Relaxed structures from a DFT study of a single Ir adatom on Ir(111) with In in a quarter of its top layer

They can include metastable forms and reference structures, such as a clean host or a free molecule. Learned potentials proposed many of the starting structures, and made any amorphous part.

A clean slab (In4Ir60), relaxed in r2SCAN+rVV10 with the first 32 atoms held:
64
Lattice="10.8442 0 0 5.4221 9.3913 0 0 0 22.1" pbc="T T F"
Ir 1.355 0.783 2
Ir 4.067 0.783 2
Ir 6.778 0.783 2
Ir 9.489 0.783 2
Ir 2.711 3.13 2
Ir 5.422 3.13 2
Ir 8.133 3.13 2
Ir 10.844 3.13 2
Ir 4.067 5.478 2
Ir 6.778 5.478 2
Ir 9.489 5.478 2
Ir 12.2 5.478 2
Ir 5.422 7.826 2
Ir 8.133 7.826 2
Ir 10.844 7.826 2
Ir 13.555 7.826 2
Ir 2.711 1.565 4.214
Ir 5.422 1.565 4.214
Ir 8.133 1.565 4.214
Ir 10.844 1.565 4.214
Ir 4.067 3.913 4.214
Ir 6.778 3.913 4.214
Ir 9.489 3.913 4.214
Ir 12.2 3.913 4.214
Ir 5.422 6.261 4.214
Ir 8.133 6.261 4.214
Ir 10.844 6.261 4.214
Ir 13.555 6.261 4.214
Ir 6.778 8.609 4.214
Ir 9.489 8.609 4.214
Ir 12.2 8.609 4.214
Ir 14.911 8.609 4.214
Ir 0.003 0.002 6.396
Ir 2.708 0.002 6.396
Ir 5.425 0.002 6.396
Ir 8.13 0.002 6.396
Ir 1.355 2.345 6.396
Ir 4.067 2.348 6.425
Ir 6.778 2.345 6.396
Ir 9.489 2.348 6.425
Ir 2.714 4.697 6.396
Ir 5.419 4.697 6.396
Ir 8.136 4.697 6.396
Ir 10.841 4.697 6.396
Ir 4.067 7.04 6.396
Ir 6.778 7.043 6.425
Ir 9.489 7.04 6.396
Ir 12.2 7.043 6.425
Ir 4.067 0.788 8.552
Ir 9.489 0.788 8.552
Ir 2.716 3.128 8.552
Ir 5.417 3.128 8.552
Ir 8.138 3.128 8.552
Ir 10.839 3.128 8.552
Ir 6.778 5.484 8.552
Ir 12.2 5.484 8.552
Ir 5.427 7.823 8.552
Ir 8.128 7.823 8.552
Ir 10.849 7.823 8.552
Ir 13.55 7.823 8.552
In 1.355 0.783 9.229
In 6.778 0.783 9.229
In 4.067 5.478 9.229
In 9.489 5.478 9.229

A clean slab (In4Ir60), relaxed in PBEsol with the first 32 atoms held:
64
Lattice="10.834 0 0 5.417 9.3825 0 0 0 22.0792" pbc="T T F"
Ir 1.354 0.782 1.998
Ir 4.063 0.782 1.998
Ir 6.771 0.782 1.998
Ir 9.48 0.782 1.998
Ir 2.708 3.127 1.998
Ir 5.417 3.127 1.998
Ir 8.126 3.127 1.998
Ir 10.834 3.127 1.998
Ir 4.063 5.473 1.998
Ir 6.771 5.473 1.998
Ir 9.48 5.473 1.998
Ir 12.188 5.473 1.998
Ir 5.417 7.819 1.998
Ir 8.126 7.819 1.998
Ir 10.834 7.819 1.998
Ir 13.543 7.819 1.998
Ir 2.708 1.564 4.21
Ir 5.417 1.564 4.21
Ir 8.126 1.564 4.21
Ir 10.834 1.564 4.21
Ir 4.063 3.909 4.21
Ir 6.771 3.909 4.21
Ir 9.48 3.909 4.21
Ir 12.188 3.909 4.21
Ir 5.417 6.255 4.21
Ir 8.126 6.255 4.21
Ir 10.834 6.255 4.21
Ir 13.543 6.255 4.21
Ir 6.771 8.601 4.21
Ir 9.48 8.601 4.21
Ir 12.188 8.601 4.21
Ir 14.897 8.601 4.21
Ir 0.003 0.002 6.39
Ir 2.705 0.002 6.39
Ir 5.42 0.002 6.39
Ir 8.122 0.002 6.39
Ir 1.354 2.342 6.39
Ir 4.063 2.346 6.418
Ir 6.771 2.342 6.39
Ir 9.48 2.346 6.418
Ir 2.712 4.693 6.39
Ir 5.414 4.693 6.39
Ir 8.129 4.693 6.39
Ir 10.831 4.693 6.39
Ir 4.063 7.033 6.39
Ir 6.771 7.037 6.418
Ir 9.48 7.033 6.39
Ir 12.188 7.037 6.418
Ir 4.063 0.787 8.543
Ir 9.48 0.787 8.543
Ir 2.713 3.125 8.543
Ir 5.412 3.125 8.543
Ir 8.13 3.125 8.543
Ir 10.829 3.125 8.543
Ir 6.771 5.479 8.543
Ir 12.188 5.479 8.543
Ir 5.422 7.816 8.543
Ir 8.121 7.816 8.543
Ir 10.839 7.816 8.543
Ir 13.538 7.816 8.543
In 1.354 0.782 9.207
In 6.771 0.782 9.207
In 4.063 5.473 9.207
In 9.48 5.473 9.207

A clean slab (In4Ir60), relaxed in RPBE with the first 32 atoms held:
64
Lattice="10.9924 0 0 5.4962 9.5197 0 0 0 22.4021" pbc="T T F"
Ir 1.374 0.793 2.027
Ir 4.122 0.793 2.027
Ir 6.87 0.793 2.027
Ir 9.618 0.793 2.027
Ir 2.748 3.173 2.027
Ir 5.496 3.173 2.027
Ir 8.244 3.173 2.027
Ir 10.992 3.173 2.027
Ir 4.122 5.553 2.027
Ir 6.87 5.553 2.027
Ir 9.618 5.553 2.027
Ir 12.366 5.553 2.027
Ir 5.496 7.933 2.027
Ir 8.244 7.933 2.027
Ir 10.992 7.933 2.027
Ir 13.741 7.933 2.027
Ir 2.748 1.587 4.271
Ir 5.496 1.587 4.271
Ir 8.244 1.587 4.271
Ir 10.992 1.587 4.271
Ir 4.122 3.967 4.271
Ir 6.87 3.967 4.271
Ir 9.618 3.967 4.271
Ir 12.367 3.967 4.271
Ir 5.496 6.346 4.271
Ir 8.244 6.346 4.271
Ir 10.992 6.346 4.271
Ir 13.741 6.346 4.271
Ir 6.87 8.726 4.271
Ir 9.618 8.726 4.271
Ir 12.366 8.726 4.271
Ir 15.115 8.726 4.271
Ir 0.003 0.002 6.481
Ir 2.745 0.002 6.481
Ir 5.499 0.002 6.481
Ir 8.241 0.002 6.481
Ir 1.374 2.377 6.481
Ir 4.122 2.38 6.511
Ir 6.87 2.377 6.481
Ir 9.618 2.38 6.511
Ir 2.751 4.761 6.481
Ir 5.493 4.761 6.481
Ir 8.247 4.761 6.481
Ir 10.989 4.761 6.481
Ir 4.122 7.136 6.481
Ir 6.87 7.14 6.511
Ir 9.618 7.136 6.481
Ir 12.367 7.14 6.511
Ir 4.122 0.798 8.666
Ir 9.618 0.798 8.666
Ir 2.752 3.171 8.666
Ir 5.492 3.171 8.666
Ir 8.248 3.171 8.666
Ir 10.988 3.171 8.666
Ir 6.87 5.558 8.666
Ir 12.367 5.558 8.666
Ir 5.5 7.931 8.666
Ir 8.24 7.931 8.666
Ir 10.996 7.931 8.666
Ir 13.736 7.931 8.666
In 1.374 0.793 9.396
In 6.87 0.793 9.396
In 4.122 5.553 9.396
In 9.618 5.553 9.396
